Relaxed structures from a DFT study of these cases:
- the reaction Hf* + 4 Cl* → Hf vacancy + HfCl4(g) at a top Hf atom (originally bonded to 4 O and 3 Cl) on chlorinated monoclinic HfO2(-111), with 9.2 Cl per nm²
- the reaction Hf(CH3)* + 3 Cl* → Hf vacancy + HfCl3(CH3)(g) at a top Hf atom (originally bonded to 4 O and 3 Cl) on chlorinated monoclinic HfO2(-111), with 9.2 Cl per nm²
- the reaction Hf* + Cl* + CH4(g) → Hf(CH3)* + HCl(g) at a top Hf atom (originally bonded to 4 O and 3 Cl) on chlorinated monoclinic HfO2(-111), with 9.2 Cl per nm²
- the reaction Hf* + 4 Cl* + CH4(g) → Hf vacancy + HfCl3(CH3)(g) + HCl(g) at a top Hf atom (originally bonded to 4 O and 3 Cl) on chlorinated monoclinic HfO2(-111), with 9.2 Cl per nm²
- a top Hf atom (originally bonded to 4 O and 3 Cl) carrying 1 CH3 (the surface has 1 Cl fewer) on chlorinated monoclinic HfO2(-111), with 9.2 Cl per nm²

They can include metastable forms and reference structures, such as a clean host or a free molecule. Learned potentials proposed many of the starting structures, and made any amorphous part.

A slab (1 C, 23 Cl, 3 H, 36 Hf and 60 O atoms), relaxed in r2SCAN+rVV10 with the first 42 atoms held:
123
Lattice="11.8704 0 0 -4.9449 11.0328 0 0 0 30" pbc="T T F"
Cl 4.511 2.11 6
Cl -1.092 5.788 6.001
Cl 5.171 9.465 6
Cl -0.351 2.509 6.469
Cl 5.913 6.187 6.468
Cl 0.31 9.863 6.469
Cl 7.944 3.608 6.684
Cl 2.34 7.286 6.684
Cl -3.265 10.963 6.684
Cl 7.888 0.628 6.99
Cl 2.283 4.305 6.99
Cl -3.322 7.982 6.99
O 10.39 0.469 8.192
Hf 9.594 2.335 8.177
O 4.785 4.146 8.191
Hf 3.989 6.012 8.177
O -0.821 7.824 8.192
Hf -1.616 9.69 8.177
Hf 3.752 2.41 8.281
Hf -1.853 6.087 8.281
Hf 4.413 9.765 8.281
O 4.139 0.48 8.472
O -1.466 4.158 8.473
O 4.799 7.835 8.473
Hf 6.124 0.074 8.667
Hf 0.519 3.752 8.666
Hf 6.784 7.429 8.666
O 1.78 2.051 8.759
O 8.045 5.729 8.76
O 2.44 9.406 8.759
Hf 0.452 0.42 8.874
Hf 6.717 4.098 8.874
Hf 1.112 7.775 8.874
O 5.896 2.092 9.122
O 0.29 5.77 9.121
O 6.556 9.447 9.121
O -0.585 2.196 9.509
O 5.681 5.873 9.509
O 0.076 9.551 9.509
O 8.383 2.891 9.671
O 2.777 6.569 9.671
O -2.828 10.246 9.671
O 3.76 2.92 10.389
O -1.846 6.598 10.392
O 4.421 10.283 10.387
O 6.624 0.19 10.749
O 1.018 3.868 10.748
O 7.288 7.548 10.743
O 0.231 0.291 10.985
O 6.494 3.964 10.985
O 0.89 7.644 10.988
Hf 5.44 2.028 11.281
Hf -0.165 5.71 11.284
Hf 6.098 9.388 11.283
O 4.848 7.767 11.429
O 4.192 0.407 11.452
O -1.415 4.089 11.453
Hf -0.275 2.316 11.623
Hf 5.993 5.991 11.607
Hf 0.389 9.668 11.628
Hf 8.526 3.485 11.678
Hf 2.926 7.156 11.668
Hf -2.682 10.831 11.667
O 9.67 1.697 11.836
O 4.068 5.365 11.832
O -1.538 9.044 11.834
Hf 8.433 0.061 11.982
Hf 2.823 3.738 11.98
Hf -2.787 7.414 11.983
O 1.752 1.821 12.301
O 8.009 5.502 12.306
O 2.421 9.174 12.299
O 7.235 1.907 12.522
O 1.633 5.582 12.518
O -3.971 9.268 12.517
O 4.495 2.833 12.885
O -1.111 6.516 12.889
O 5.163 10.205 12.88
O -0.125 2.909 13.644
O 6.137 6.615 13.595
O 0.544 10.259 13.645
O 3.252 7.255 13.744
O 8.831 3.593 13.762
O -2.362 10.946 13.754
O -3.239 7.367 14.147
O 2.381 3.683 14.153
O 3.041 11.027 14.152
Hf 1.542 1.681 14.417
Hf 7.758 5.393 14.442
Hf 2.233 9.023 14.418
O 0.209 0.055 14.522
O 6.464 3.737 14.526
O 0.874 7.414 14.503
Hf 7.732 2.023 14.568
Hf 2.143 5.711 14.568
Hf -3.472 9.382 14.573
O 9.713 1.626 14.821
O 4.132 5.296 14.836
O -1.488 8.975 14.812
Hf 4.493 3.357 14.982
Hf -1.106 7.042 14.98
Hf 5.161 10.722 14.995
O 3.45 1.627 15.144
Hf -1.371 3.458 15.127
O -2.176 5.319 15.13
Hf 4.973 7.093 15.141
O 4.16 8.968 15.105
Hf -0.688 10.796 15.137
Cl 0.373 5.152 16.249
Cl 5.992 1.45 16.258
Cl 6.672 8.798 16.286
C 6.603 5.911 16.484
Cl 0.312 2.18 16.604
Cl 0.975 9.512 16.606
Cl 8.594 3.254 16.831
H 6.504 4.862 16.765
Cl 2.986 6.948 16.803
Cl -2.614 10.606 16.818
H 7.556 6.271 16.904
H 5.88 6.381 17.179
Cl 3.892 3.686 17.315
Cl -1.824 7.343 17.293
Cl 4.459 11.004 17.295

A slab (1 C, 23 Cl, 3 H, 36 Hf and 60 O atoms), relaxed in r2SCAN+rVV10 with the first 42 atoms held:
123
Lattice="11.8704 0 0 -4.9449 11.0328 0 0 0 30" pbc="T T F"
Cl 4.511 2.11 6
Cl -1.092 5.788 6.001
Cl 5.171 9.465 6
Cl -0.351 2.509 6.469
Cl 5.913 6.187 6.468
Cl 0.31 9.863 6.469
Cl 7.944 3.608 6.684
Cl 2.34 7.286 6.684
Cl -3.265 10.963 6.684
Cl 7.888 0.628 6.99
Cl 2.283 4.305 6.99
Cl -3.322 7.982 6.99
O 10.39 0.469 8.192
Hf 9.594 2.335 8.177
O 4.785 4.146 8.191
Hf 3.989 6.012 8.177
O -0.821 7.824 8.192
Hf -1.616 9.69 8.177
Hf 3.752 2.41 8.281
Hf -1.853 6.087 8.281
Hf 4.413 9.765 8.281
O 4.139 0.48 8.472
O -1.466 4.158 8.473
O 4.799 7.835 8.473
Hf 6.124 0.074 8.667
Hf 0.519 3.752 8.666
Hf 6.784 7.429 8.666
O 1.78 2.051 8.759
O 8.045 5.729 8.76
O 2.44 9.406 8.759
Hf 0.452 0.42 8.874
Hf 6.717 4.098 8.874
Hf 1.112 7.775 8.874
O 5.896 2.092 9.122
O 0.29 5.77 9.121
O 6.556 9.447 9.121
O -0.585 2.196 9.509
O 5.681 5.873 9.509
O 0.076 9.551 9.509
O 8.383 2.891 9.671
O 2.777 6.569 9.671
O -2.828 10.246 9.671
O 3.757 2.922 10.393
O -1.842 6.597 10.391
O 4.423 10.278 10.391
O 6.624 0.193 10.746
O 7.288 7.546 10.748
O 1.021 3.87 10.751
O 0.227 0.288 10.988
O 6.497 3.965 10.987
O 0.887 7.645 10.983
Hf 5.436 2.035 11.28
Hf -0.158 5.71 11.289
Hf 6.099 9.381 11.287
O 4.854 7.761 11.437
O 4.189 0.41 11.45
O -1.411 4.086 11.453
Hf -0.272 2.316 11.623
Hf 5.991 5.994 11.632
Hf 0.383 9.673 11.618
Hf 8.53 3.476 11.667
Hf 2.921 7.151 11.659
Hf -2.685 10.834 11.667
O 9.676 1.685 11.835
O 4.068 5.365 11.816
O -1.541 9.048 11.829
Hf 8.428 0.059 11.979
Hf 2.819 3.748 11.992
Hf -2.781 7.415 11.979
O 1.753 1.821 12.299
O 8.027 5.494 12.295
O 2.407 9.179 12.286
O 7.24 1.905 12.516
O 1.644 5.598 12.522
O -3.975 9.265 12.517
O 4.496 2.837 12.886
O -1.099 6.528 12.887
O 5.141 10.162 12.902
O -0.126 2.903 13.645
O 6.135 6.569 13.642
O 0.532 10.262 13.642
O 3.266 7.284 13.724
O 8.85 3.583 13.752
O -2.374 10.94 13.752
O -3.236 7.356 14.142
O 3.036 11.031 14.146
O 2.37 3.683 14.157
Hf 1.54 1.681 14.414
Hf 7.803 5.36 14.409
Hf 2.203 9.034 14.394
O 0.195 0.057 14.517
O 6.482 3.726 14.504
O 0.884 7.42 14.532
Hf 7.738 2.022 14.567
Hf 2.175 5.726 14.609
Hf -3.487 9.376 14.569
O 9.721 1.616 14.822
O 4.148 5.273 14.77
O -1.498 8.975 14.807
Hf 4.509 3.352 14.972
Hf -1.102 7.045 14.986
Hf 5.142 10.713 15.002
O 3.457 1.622 15.119
Hf -1.354 3.444 15.138
O -2.141 5.307 15.111
Hf 4.862 7.124 15.149
Hf -0.703 10.795 15.134
O 4.058 8.983 15.222
Cl 5.99 1.459 16.256
Cl 0.385 5.169 16.273
Cl 6.63 8.81 16.251
Cl 0.325 2.186 16.609
Cl 6.571 5.837 16.606
Cl 0.972 9.53 16.613
C 3.055 6.819 16.685
Cl 8.592 3.261 16.813
Cl -2.628 10.607 16.812
H 2.382 7.589 17.053
H 2.778 5.874 17.16
H 3.996 7.036 17.243
Cl 9.434 0.009 17.317
Cl 3.806 3.629 17.298
Cl -1.831 7.341 17.283

A slab (1 C, 23 Cl, 3 H, 36 Hf and 60 O atoms), relaxed in r2SCAN+rVV10 with the first 42 atoms held:
123
Lattice="11.8704 0 0 -4.9449 11.0328 0 0 0 30" pbc="T T F"
Cl 4.511 2.11 6
Cl -1.092 5.788 6.001
Cl 5.171 9.465 6
Cl -0.351 2.509 6.469
Cl 5.913 6.187 6.468
Cl 0.31 9.863 6.469
Cl 7.944 3.608 6.684
Cl 2.34 7.286 6.684
Cl -3.265 10.963 6.684
Cl 7.888 0.628 6.99
Cl 2.283 4.305 6.99
Cl -3.322 7.982 6.99
O 10.39 0.469 8.192
Hf 9.594 2.335 8.177
O 4.785 4.146 8.191
Hf 3.989 6.012 8.177
O -0.821 7.824 8.192
Hf -1.616 9.69 8.177
Hf 3.752 2.41 8.281
Hf -1.853 6.087 8.281
Hf 4.413 9.765 8.281
O 4.139 0.48 8.472
O -1.466 4.158 8.473
O 4.799 7.835 8.473
Hf 6.124 0.074 8.667
Hf 0.519 3.752 8.666
Hf 6.784 7.429 8.666
O 1.78 2.051 8.759
O 8.045 5.729 8.76
O 2.44 9.406 8.759
Hf 0.452 0.42 8.874
Hf 6.717 4.098 8.874
Hf 1.112 7.775 8.874
O 5.896 2.092 9.122
O 0.29 5.77 9.121
O 6.556 9.447 9.121
O -0.585 2.196 9.509
O 5.681 5.873 9.509
O 0.076 9.551 9.509
O 8.383 2.891 9.671
O 2.777 6.569 9.671
O -2.828 10.246 9.671
O 3.757 2.922 10.393
O -1.842 6.596 10.391
O 4.423 10.278 10.391
O 6.623 0.192 10.746
O 7.288 7.546 10.748
O 1.021 3.87 10.751
O 0.227 0.288 10.988
O 6.496 3.965 10.987
O 0.887 7.645 10.983
Hf 5.436 2.035 11.28
Hf -0.158 5.71 11.289
Hf 6.098 9.381 11.287
O 4.853 7.761 11.437
O 4.19 0.41 11.451
O -1.411 4.087 11.454
Hf -0.272 2.315 11.623
Hf 5.991 5.994 11.63
Hf 0.383 9.673 11.618
Hf 8.53 3.476 11.667
Hf 2.921 7.15 11.659
Hf -2.685 10.834 11.667
O 9.676 1.685 11.835
O 4.068 5.365 11.816
O -1.541 9.048 11.828
Hf 8.428 0.059 11.979
Hf 2.819 3.748 11.992
Hf -2.78 7.415 11.979
O 1.753 1.821 12.299
O 8.027 5.494 12.293
O 2.407 9.178 12.286
O 7.24 1.904 12.516
O 1.644 5.597 12.523
O -3.974 9.265 12.517
O 4.496 2.838 12.886
O -1.098 6.529 12.887
O 5.141 10.163 12.901
O -0.126 2.902 13.645
O 6.136 6.569 13.641
O 0.532 10.261 13.642
O 3.265 7.283 13.724
O 8.849 3.581 13.751
O -2.373 10.94 13.753
O -3.236 7.355 14.142
O 3.035 11.03 14.147
O 2.371 3.683 14.158
Hf 1.54 1.68 14.414
Hf 7.804 5.359 14.407
Hf 2.204 9.033 14.395
O 0.196 0.056 14.517
O 6.481 3.725 14.505
O 0.886 7.418 14.537
Hf 7.737 2.021 14.567
Hf 2.175 5.726 14.611
Hf -3.486 9.376 14.569
O 9.72 1.615 14.821
O 4.149 5.274 14.77
O -1.497 8.975 14.807
Hf 4.509 3.352 14.973
Hf -1.102 7.044 14.985
Hf 5.143 10.712 15.002
O 3.457 1.622 15.121
Hf -1.355 3.443 15.138
O -2.141 5.306 15.109
Hf 4.864 7.123 15.148
Hf -0.703 10.795 15.135
O 4.061 8.983 15.22
Cl 5.988 1.46 16.258
Cl 0.38 5.164 16.271
Cl 6.63 8.811 16.252
Cl 0.323 2.183 16.609
Cl 6.58 5.838 16.604
Cl 0.972 9.528 16.613
C 3.065 6.821 16.687
Cl 8.593 3.259 16.814
Cl -2.627 10.605 16.813
H 2.469 7.645 17.072
H 2.711 5.904 17.164
H 4.031 6.927 17.234
Cl 9.429 0.009 17.315
Cl 3.801 3.641 17.296
Cl -1.831 7.341 17.283

A slab (1 C, 23 Cl, 3 H, 36 Hf and 60 O atoms), relaxed in r2SCAN+rVV10 with the first 42 atoms held:
123
Lattice="11.8704 0 0 -4.9449 11.0328 0 0 0 30" pbc="T T F"
Cl 4.511 2.11 6
Cl -1.092 5.788 6.001
Cl 5.171 9.465 6
Cl -0.351 2.509 6.469
Cl 5.913 6.187 6.468
Cl 0.31 9.863 6.469
Cl 7.944 3.608 6.684
Cl 2.34 7.286 6.684
Cl -3.265 10.963 6.684
Cl 7.888 0.628 6.99
Cl 2.283 4.305 6.99
Cl -3.322 7.982 6.99
O 10.39 0.469 8.192
Hf 9.594 2.335 8.177
O 4.785 4.146 8.191
Hf 3.989 6.012 8.177
O -0.821 7.824 8.192
Hf -1.616 9.69 8.177
Hf 3.752 2.41 8.281
Hf -1.853 6.087 8.281
Hf 4.413 9.765 8.281
O 4.139 0.48 8.472
O -1.466 4.158 8.473
O 4.799 7.835 8.473
Hf 6.124 0.074 8.667
Hf 0.519 3.752 8.666
Hf 6.784 7.429 8.666
O 1.78 2.051 8.759
O 8.045 5.729 8.76
O 2.44 9.406 8.759
Hf 0.452 0.42 8.874
Hf 6.717 4.098 8.874
Hf 1.112 7.775 8.874
O 5.896 2.092 9.122
O 0.29 5.77 9.121
O 6.556 9.447 9.121
O -0.585 2.196 9.509
O 5.681 5.873 9.509
O 0.076 9.551 9.509
O 8.383 2.891 9.671
O 2.777 6.569 9.671
O -2.828 10.246 9.671
O 3.77 2.917 10.349
O -1.88 6.582 10.417
O 4.448 10.29 10.387
O 6.624 0.192 10.736
O 0.987 3.858 10.725
O 7.287 7.539 10.76
O 0.232 0.276 10.998
O 6.5 3.986 10.96
O 0.88 7.645 10.997
Hf 5.471 2.006 11.231
Hf -0.189 5.701 11.261
Hf 6.108 9.381 11.281
O 4.85 7.763 11.408
O 4.214 0.404 11.492
O -1.41 4.087 11.54
Hf 5.966 5.971 11.56
Hf -0.273 2.296 11.656
Hf 8.516 3.477 11.719
Hf 2.914 7.193 11.715
Hf 0.4 9.648 11.651
Hf -2.674 10.813 11.687
O 4.054 5.374 11.829
O -1.551 9.028 11.811
Hf 8.391 0.101 11.947
O 9.671 1.701 11.865
Hf 2.785 3.767 11.896
Hf -2.805 7.438 12.022
O 1.786 1.821 12.265
O 2.474 9.206 12.265
O 7.944 5.497 12.396
O 7.242 1.99 12.453
O 1.568 5.566 12.454
O -3.958 9.259 12.564
O 4.511 2.892 12.772
O -1.109 6.548 12.92
O 5.168 10.189 12.89
O 0.488 9.994 13.643
O -0.188 2.677 13.69
O 3.029 7.211 13.759
O -2.294 10.94 13.792
O 8.904 3.609 13.946
O 8.03 0.086 14.018
O 2.531 3.725 14.007
Cl 5.776 6.732 13.982
O -3.219 7.321 14.202
Hf 1.538 1.655 14.393
Hf 7.82 5.358 14.523
Hf 1.893 5.68 14.518
Hf 2.257 9.02 14.463
O 0.253 0.078 14.56
O 6.461 3.857 14.588
O 5.657 1.395 14.738
Hf 7.609 1.99 14.714
Hf 4.539 3.142 14.724
Hf -3.437 9.38 14.698
Hf 5.104 10.671 14.853
O 0.033 5.051 14.953
Hf -1.065 6.914 14.958
O 0.908 7.454 14.968
O -1.468 8.886 15.032
Hf -0.625 10.881 15.139
Hf -1.275 3.48 15.284
O 9.656 1.576 15.355
O 3.343 1.702 15.403
O 3.876 9.271 15.503
O -2.392 5.357 15.725
Cl 6.562 8.941 16.25
Cl 3.646 5.107 16.265
Cl 0.758 2.518 16.561
Cl 1.111 9.991 16.664
Cl 6.839 5.754 16.931
Cl -2.555 10.551 16.885
Cl 7.236 2.29 17.084
Cl -0.628 6.883 17.564
Cl 10.2 3.597 17.838
Hf 9.007 5.83 18.026
Cl -3.385 7.887 19.009
H 8.173 3.793 19.755
C 8.461 4.838 19.889
H 7.65 5.378 20.384
H 9.325 4.855 20.567

A slab (1 C, 23 Cl, 3 H, 36 Hf and 60 O atoms), relaxed in r2SCAN+rVV10 with the first 42 atoms held:
123
Lattice="11.8704 0 0 -4.9449 11.0328 0 0 0 30" pbc="T T F"
Cl 4.511 2.11 6
Cl -1.092 5.788 6.001
Cl 5.171 9.465 6
Cl -0.351 2.509 6.469
Cl 5.913 6.187 6.468
Cl 0.31 9.863 6.469
Cl 7.944 3.608 6.684
Cl 2.34 7.286 6.684
Cl -3.265 10.963 6.684
Cl 7.888 0.628 6.99
Cl 2.283 4.305 6.99
Cl -3.322 7.982 6.99
O 10.39 0.469 8.192
Hf 9.594 2.335 8.177
O 4.785 4.146 8.191
Hf 3.989 6.012 8.177
O -0.821 7.824 8.192
Hf -1.616 9.69 8.177
Hf 3.752 2.41 8.281
Hf -1.853 6.087 8.281
Hf 4.413 9.765 8.281
O 4.139 0.48 8.472
O -1.466 4.158 8.473
O 4.799 7.835 8.473
Hf 6.124 0.074 8.667
Hf 0.519 3.752 8.666
Hf 6.784 7.429 8.666
O 1.78 2.051 8.759
O 8.045 5.729 8.76
O 2.44 9.406 8.759
Hf 0.452 0.42 8.874
Hf 6.717 4.098 8.874
Hf 1.112 7.775 8.874
O 5.896 2.092 9.122
O 0.29 5.77 9.121
O 6.556 9.447 9.121
O -0.585 2.196 9.509
O 5.681 5.873 9.509
O 0.076 9.551 9.509
O 8.383 2.891 9.671
O 2.777 6.569 9.671
O -2.828 10.246 9.671
O 3.758 2.923 10.37
O -1.861 6.609 10.388
O 4.442 10.275 10.414
O 6.636 0.193 10.742
O 1.005 3.867 10.739
O 7.273 7.549 10.759
O 0.233 0.287 10.998
O 6.49 3.965 10.965
O 0.882 7.647 11.001
Hf 5.455 2.009 11.226
Hf -0.181 5.712 11.294
Hf 6.103 9.372 11.302
O 4.842 7.753 11.441
O 4.2 0.412 11.456
O -1.417 4.074 11.46
Hf 5.96 5.973 11.544
Hf -0.273 2.306 11.632
Hf 0.392 9.662 11.64
Hf 8.53 3.455 11.671
Hf -2.683 10.843 11.686
O 9.675 1.673 11.843
O 4.053 5.364 11.829
Hf 2.896 7.162 11.754
O -1.544 9.057 11.83
Hf 2.771 3.781 11.949
Hf 8.408 0.067 11.988
Hf -2.773 7.448 11.991
O 1.762 1.846 12.311
O 7.963 5.501 12.307
O 2.442 9.19 12.291
O 7.24 1.945 12.498
O 1.578 5.592 12.517
O -3.96 9.292 12.546
O 4.507 2.85 12.8
O -1.169 6.482 12.888
O 5.162 10.14 12.952
O 0.51 10.163 13.62
O -0.158 2.797 13.652
O 8.912 3.587 13.769
O 3.087 7.249 13.824
O -2.344 11.019 13.783
Cl 5.78 6.627 13.987
O 8.028 0.008 14.102
O 2.542 3.797 14.076
O -3.221 7.341 14.143
Hf 1.496 1.703 14.441
Hf 7.893 5.335 14.365
Hf 2.184 9.033 14.43
O 0.218 0.088 14.635
Hf 7.665 2.013 14.636
O 6.516 3.863 14.588
O 0.799 7.539 14.645
Hf -3.43 9.384 14.648
Hf 4.584 3.151 14.748
Hf 1.942 5.75 14.679
O -1.475 8.979 14.901
O 9.726 1.578 15.043
Hf -1.119 6.962 15.037
Hf 5.132 10.678 14.956
O 5.744 1.468 15.061
O 0.101 5.118 15.09
Hf -0.668 10.927 15.123
Hf -1.315 3.551 15.162
O 3.308 1.735 15.399
O -2.356 5.298 15.476
O 3.806 9.196 15.687
Cl 6.677 8.584 16.143
Cl 4.016 4.942 16.303
Cl 0.45 2.557 16.66
Cl 1.02 10.005 16.658
Cl 8.264 3.048 16.881
Cl -2.622 10.565 16.857
Cl 2.169 7.05 17.217
Cl -1.222 7.231 17.413
Cl 5.109 10.963 17.619
Hf 3.91 8.756 17.712
Cl 5.312 7.343 18.914
H 2.352 10.637 19.123
C 2.733 9.632 19.312
H 1.895 8.993 19.607
H 3.422 9.693 20.165

A slab (1 C, 23 Cl, 3 H, 36 Hf and 60 O atoms), relaxed in r2SCAN+rVV10 with the first 42 atoms held:
123
Lattice="11.8704 0 0 -4.9449 11.0328 0 0 0 30" pbc="T T F"
Cl 4.511 2.11 6
Cl -1.092 5.788 6.001
Cl 5.171 9.465 6
Cl -0.351 2.509 6.469
Cl 5.913 6.187 6.468
Cl 0.31 9.863 6.469
Cl 7.944 3.608 6.684
Cl 2.34 7.286 6.684
Cl -3.265 10.963 6.684
Cl 7.888 0.628 6.99
Cl 2.283 4.305 6.99
Cl -3.322 7.982 6.99
O 10.39 0.469 8.192
Hf 9.594 2.335 8.177
O 4.785 4.146 8.191
Hf 3.989 6.012 8.177
O -0.821 7.824 8.192
Hf -1.616 9.69 8.177
Hf 3.752 2.41 8.281
Hf -1.853 6.087 8.281
Hf 4.413 9.765 8.281
O 4.139 0.48 8.472
O -1.466 4.158 8.473
O 4.799 7.835 8.473
Hf 6.124 0.074 8.667
Hf 0.519 3.752 8.666
Hf 6.784 7.429 8.666
O 1.78 2.051 8.759
O 8.045 5.729 8.76
O 2.44 9.406 8.759
Hf 0.452 0.42 8.874
Hf 6.717 4.098 8.874
Hf 1.112 7.775 8.874
O 5.896 2.092 9.122
O 0.29 5.77 9.121
O 6.556 9.447 9.121
O -0.585 2.196 9.509
O 5.681 5.873 9.509
O 0.076 9.551 9.509
O 8.383 2.891 9.671
O 2.777 6.569 9.671
O -2.828 10.246 9.671
O 3.756 2.928 10.386
O -1.869 6.602 10.383
O 4.447 10.271 10.406
O 6.63 0.196 10.739
O 1.015 3.852 10.744
O 7.27 7.543 10.754
O 0.25 0.301 11.008
O 6.493 3.963 10.967
O 0.874 7.643 10.996
Hf 5.446 2.02 11.252
Hf -0.186 5.703 11.279
Hf 6.11 9.373 11.295
O 4.192 0.412 11.45
O -1.414 4.072 11.468
Hf 5.957 5.967 11.549
O 4.86 7.755 11.474
Hf -0.256 2.316 11.642
Hf 0.386 9.663 11.624
Hf 8.533 3.446 11.673
Hf 2.898 7.168 11.724
Hf -2.678 10.844 11.69
O 9.687 1.671 11.834
O 4.047 5.374 11.79
O -1.555 9.055 11.825
Hf 8.408 0.069 11.971
Hf 2.822 3.766 11.995
Hf -2.777 7.439 11.984
O 7.949 5.503 12.318
O 2.431 9.201 12.257
O 1.779 1.862 12.373
O 7.261 1.927 12.492
O 1.57 5.575 12.483
O -3.973 9.278 12.542
O 4.523 2.845 12.831
O -1.175 6.487 12.88
O 5.161 10.139 12.943
O 0.483 10.16 13.606
O -0.146 2.773 13.679
O 8.941 3.582 13.768
O 3.051 7.267 13.773
O -2.365 10.973 13.784
Cl 5.669 6.456 14.075
O -3.259 7.323 14.138
O 3.072 11.011 14.088
O 2.715 3.964 14.202
Hf 7.876 5.303 14.372
Hf 2.163 9.035 14.395
Hf 1.451 1.638 14.482
O 6.555 3.785 14.509
O 0.195 0.05 14.647
Hf 7.655 1.983 14.633
Hf 1.842 5.79 14.584
O 0.752 7.567 14.63
Hf -3.447 9.357 14.637
Hf 4.613 3.164 14.887
O -1.507 8.956 14.94
Hf 5.104 10.641 14.938
O 9.72 1.539 15.035
O 0.036 5.102 15.022
Hf -1.155 6.948 15.04
O 5.751 1.424 15.091
Hf -0.675 10.914 15.119
Hf -1.35 3.537 15.18
O 3.291 1.707 15.341
O 9.479 5.302 15.51
O 3.795 9.137 15.651
Cl 6.644 8.553 16.114
Cl 1.026 9.903 16.629
Cl 0.436 2.557 16.675
Cl 8.315 3.041 16.864
Cl 2.575 6.579 16.923
Cl -2.659 10.577 16.85
Cl 4.721 4.187 17.02
Cl -1.002 7.149 17.422
Hf 4 8.609 17.634
Cl 5.018 10.876 17.657
Cl 5.44 7.27 18.872
C 2.621 9.179 19.204
H 2.258 10.206 19.153
H 1.753 8.514 19.258
H 3.186 9.065 20.139

A molecule (1 C, 3 Cl, 3 H and 1 Hf atoms), relaxed in r2SCAN+rVV10:
8
pbc="F F F"
Hf 0.16 0.891 -0.41
Cl -1.583 1.204 -1.896
Cl 0.138 2.391 1.348
Cl 2.22 0.73 -1.444
C -0.187 -1.04 0.48
H -1.152 -1.068 0.996
H -0.19 -1.826 -0.283
H 0.593 -1.282 1.209
